Relaxed crystal structures

Li2PdSn (Fm-3m), relaxed in r2SCAN:
{"group": "Fm-3m", "cell": {"a": 6.237}, "sites": [["Li", "8c", 0.25, 0.25, 0.25], ["Pd", "4a", 0, 0, 0], ["Sn", "4b", 0.5, 0.5, 0.5]]}

LiPd2Sb (Fm-3m), relaxed in r2SCAN:
{"group": "Fm-3m", "cell": {"a": 6.323}, "sites": [["Pd", "8c", 0.25, 0.25, 0.25], ["Li", "4a", 0, 0, 0], ["Sb", "4b", 0.5, 0.5, 0.5]]}

MgPd2Pb (Fm-3m), relaxed in PBEsol:
{"group": "Fm-3m", "cell": {"a": 6.539}, "sites": [["Pd", "8c", 0.25, 0.25, 0.25], ["Mg", "4a", 0, 0, 0], ["Pb", "4b", 0.5, 0.5, 0.5]]}

PdCuZn2 (Fm-3m), relaxed in PBEsol:
{"group": "Fm-3m", "cell": {"a": 5.943}, "sites": [["Zn", "8c", 0.25, 0.25, 0.25], ["Pd", "4a", 0, 0, 0], ["Cu", "4b", 0.5, 0.5, 0.5]]}

Mg2PdAg (Fm-3m), relaxed in PBEsol:
{"group": "Fm-3m", "cell": {"a": 6.422}, "sites": [["Mg", "8c", 0.25, 0.25, 0.25], ["Pd", "4a", 0, 0, 0], ["Ag", "4b", 0.5, 0.5, 0.5]]}

MgPd2Sn (P4/mmm), relaxed in r2SCAN:
{"group": "P4/mmm", "cell": {"a": 3.306, "c": 6.23}, "sites": [["Mg", "1a", 0, 0, 0], ["Sn", "1b", 0, 0, 0.5], ["Pd", "2h", 0.5, 0.5, 0.2495]]}

MgPd2Sn (Cmcm), relaxed in r2SCAN:
{"group": "Cmcm", "cell": {"a": 3.213, "b": 12.155, "c": 7.236}, "sites": [["Mg", "4c", 0, 0.4736, 0.25], ["Sn", "4c", 0, 0.7486, 0.25], ["Pd", "8f", 0, 0.1147, 0.0464]]}
